Relaxed surfaces of Zr2IrZnAu2 (Amm2)

Miller indices refer to the conventional cell with roughly a = 4.9 Å, b = 4.8 Å, c = 8.6 Å. A slab's termination, or an adsorbate's site, needn't be the most stable one. Unless it was free, the lattice is the bulk crystal's, which may come from another functional.

A (100) slab (6 Au, 3 Ir, 3 Zn and 6 Zr atoms), relaxed in LDA with the first 6 atoms held:
18
Lattice="4.8861 0 0 -2.4431 4.2788 0 0 0 27.236" pbc="T T F"
Au 0 0.721 12.394
Zr 2.443 2.18 12.394
Au 0 3.65 12.394
Zn 2.443 0.572 14.842
Zr 0 2.063 14.842
Ir 2.443 3.325 14.842
Au 0 0.912 7.439
Au 0 3.789 7.54
Zr 2.443 2.368 7.551
Zr 0 2.058 9.897
Zn 2.443 0.585 9.951
Ir 2.443 3.309 9.961
Au 0 0.733 17.267
Zr 2.443 2.15 17.294
Au 0 3.608 17.349
Ir 2.443 3.321 19.549
Zr 0 2.044 19.772
Zn 2.443 0.576 19.869

A (010) slab (10 Au, 5 Ir, 5 Zn and 10 Zr atoms), relaxed in LDA:
30
Lattice="4.8944 0 0 0 8.5576 0 0 0 24.7723" pbc="T T F"
Zn 0 3.562 7.301
Au 2.447 4.873 7.357
Zr 2.447 2.054 7.5
Au 2.447 7.787 7.485
Zr 0 6.402 7.578
Ir 0 0.867 7.837
Au 2.447 0.684 9.929
Au 2.447 3.589 9.932
Zr 2.447 6.408 9.879
Zr 0 2.28 9.951
Ir 0 5.316 9.97
Zn 0 8.019 9.988
Ir 0 1.004 12.386
Zr 2.447 2.151 12.386
Zn 0 3.758 12.386
Au 2.447 4.975 12.386
Zr 0 6.547 12.386
Au 2.447 7.879 12.386
Au 2.447 0.684 14.844
Zr 0 2.28 14.821
Au 2.447 3.589 14.841
Ir 0 5.316 14.803
Zn 0 8.019 14.784
Zr 2.447 6.408 14.893
Ir 0 0.867 16.935
Zr 0 6.402 17.194
Zr 2.447 2.054 17.273
Au 2.447 7.787 17.288
Au 2.447 4.873 17.415
Zn 0 3.562 17.471

A (011) slab (8 Au, 4 Ir, 4 Zn and 8 Zr atoms), relaxed in LDA with the first 12 atoms held:
24
Lattice="4.9271 0 0 0 4.8944 0 0 0 31.3775" pbc="T T F"
Au 4.262 2.447 11.743
Zr 0.712 0 12.53
Au 1.878 2.447 13.196
Ir 3.333 0 14.026
Zr 4.327 2.447 14.594
Zn 0.797 0 15.391
Au 1.839 2.447 15.986
Zr 3.217 0 16.773
Au 4.383 2.447 17.439
Ir 0.91 0 18.269
Zr 1.904 2.447 18.837
Zn 3.301 0 19.634
Au 1.771 2.447 7.603
Zr 3.057 0 8.357
Au 4.289 2.447 8.888
Ir 0.828 0 9.827
Zr 1.816 2.447 10.305
Zn 3.22 0 11.149
Au 4.303 2.447 20.304
Zr 0.816 0 20.98
Au 1.886 2.447 21.859
Ir 3.464 0 22.272
Zr 4.36 2.447 23.071
Zn 1.206 0 23.62
